Relaxed structures: PbSn0.5Ti0.5O3/K0.5Na0.5SbO3 on K0.5Na0.5SbO3(001)

Each layer is strained to the substrate's lattice, and an alloy is one ordered cell. In a superlattice, the layers' middles were held while the interfaces relaxed.

Bulk PbSn0.5Ti0.5O3, strained in its (001) plane, started from a⁻a⁻c⁺ tilts (PbSn0.5Ti0.5O3), relaxed in r2SCAN:
{"group": "P2_1/c", "cell": {"a": 5.516, "b": 5.516, "c": 9.9, "beta": 123.69}, "sites": [["O", "4e", 0.206, 0.7048, 0.9886], ["O", "4e", 0.2842, 0.5029, 0.7546], ["O", "4e", 0.2842, 0.2172, 0.9887], ["Pb", "4e", 0.2553, 0.5095, 0.2502], ["Sn", "2a", 0, 0, 0], ["Ti", "2d", 0.5, 0, 0.5]]}

Bulk PbSn0.5Ti0.5O3, strained in its (001) plane, started from a⁻a⁻c⁻ tilts (PbSn0.5Ti0.5O3), relaxed in r2SCAN:
{"group": "P-1", "cell": {"a": 5.516, "b": 5.516, "c": 5.661, "alpha": 118.92, "beta": 119.15, "gamma": 90.0}, "sites": [["O", "2i", 0.2146, 0.2998, 0.0021], ["O", "2i", 0.2417, 0.2671, 0.5096], ["O", "2i", 0.3067, 0.7941, 0.0164], ["Pb", "2i", 0.2459, 0.7453, 0.4991], ["Sn", "1a", 0, 0, 0], ["Ti", "1e", 0.5, 0.5, 0]]}

A superlattice of the two layers (5 K, 6 Na, 72 O, 13 Pb, 11 Sb, 6 Sn and 7 Ti atoms), relaxed in r2SCAN:
120
Lattice="5.516 0 0 0 5.516 0 -0.0044 -0.1306 48.3726" pbc="T T T"
Ti 2.765 2.753 0.066
O 4.288 4.011 0.114
Na 0.048 2.716 1.934
O 2.614 2.665 1.947
K 2.811 5.493 1.894
O 0.125 0.241 1.96
O 4.36 3.934 3.663
Sb 0.005 0.006 3.925
O 3.97 1.211 3.923
Sb 2.767 2.767 3.92
O 1.559 4.318 3.895
O 1.172 1.6 4.175
K 2.713 0.048 5.886
Na 5.459 2.818 5.882
O 3.017 2.905 5.891
O 5.383 5.257 5.893
O 1.177 1.581 7.576
Sb 0 0 7.858
O 3.977 1.219 7.859
Sb 2.758 2.758 7.858
O 1.539 4.297 7.858
O 4.339 3.935 8.141
O 0.147 0.266 9.823
O 2.491 2.611 9.823
Na 0.059 2.701 9.823
K 2.802 5.471 9.823
O 4.339 3.935 11.505
Sb 0 0 11.788
O 3.977 1.219 11.787
Sb 2.758 2.758 11.788
O 1.539 4.297 11.788
O 1.177 1.581 12.07
K 2.714 0.045 13.752
Na 5.457 2.815 13.752
O 3.025 2.905 13.752
O 5.369 5.25 13.752
O 1.175 1.577 15.436
Sb 5.511 -0.003 15.714
O 3.976 1.221 15.72
Sb 2.753 2.756 15.719
O 1.529 4.291 15.718
O 4.33 3.937 15.997
Na 0.058 2.688 17.648
O 0.137 0.269 17.681
O 2.478 2.607 17.689
K 2.797 5.463 17.673
O 4.361 3.892 19.331
Sb 5.506 -0.02 19.641
O 3.914 1.151 19.684
Sb 2.756 2.748 19.661
O 1.583 4.338 19.678
O 1.148 1.582 19.939
O 2.954 2.896 21.613
O 5.322 5.268 21.587
Pb 2.745 -0.001 21.779
Na 5.458 2.794 21.754
O 1.199 1.606 23.481
Sn 5.509 -0.011 23.673
O 3.884 1.187 23.695
Ti 2.752 2.75 23.671
O 1.608 4.296 23.688
O 4.273 3.902 23.812
Pb 2.745 -0.008 25.729
O 2.629 2.644 25.677
Pb 0.032 2.728 25.702
O 0.105 0.048 25.769
O 4.41 1.55 27.743
O 3.947 4.364 27.72
Ti 0.008 -0.022 27.778
Sn 2.759 2.724 27.781
O 1.112 3.902 27.804
O 1.59 1.069 27.857
Pb 2.79 -0.028 29.842
O 5.432 -0.025 29.804
Pb 5.5 2.718 29.838
O 2.837 2.685 29.882
O 1.645 4.285 31.836
Sn -0.002 -0.05 31.904
O 1.177 1.598 31.895
Ti 2.756 2.708 31.904
O 4.336 3.818 31.912
O 3.868 1.13 31.971
O 2.684 2.766 33.923
Pb 2.736 -0.084 33.966
Pb 0.018 2.721 33.959
O 0.07 5.388 34.002
Ti -0.002 -0.07 36.021
O 1.577 1.04 36.029
O 4.402 1.507 35.953
Sn 2.756 2.688 36.021
O 3.934 4.336 36.012
O 1.109 3.868 36.088
O 5.441 -0.013 38.04
Pb 2.775 -0.057 38.076
O 2.827 2.61 38.119
Pb 5.493 2.654 38.083
Sn 5.512 -0.094 40.135
O 1.17 1.555 40.116
O 1.636 4.237 40.103
O 3.864 1.084 40.197
Ti 2.753 2.66 40.153
O 4.324 3.782 40.178
O 0.072 -0.083 42.248
Pb 2.737 -0.109 42.208
Pb 0.018 2.646 42.214
O 2.678 2.647 42.171
Ti 0 -0.119 44.223
O 4.407 1.459 44.248
O 3.942 4.299 44.187
O 1.572 0.998 44.332
Sn 2.757 2.645 44.283
O 1.109 3.832 44.274
O 5.436 5.305 46.343
Pb 2.767 5.361 46.331
Pb 5.46 2.649 46.359
O 2.888 2.75 46.35
O 1.32 1.343 48.183
O 4.064 1.177 48.281
O 1.495 4.095 48.294
Sb 0.017 -0.126 48.366
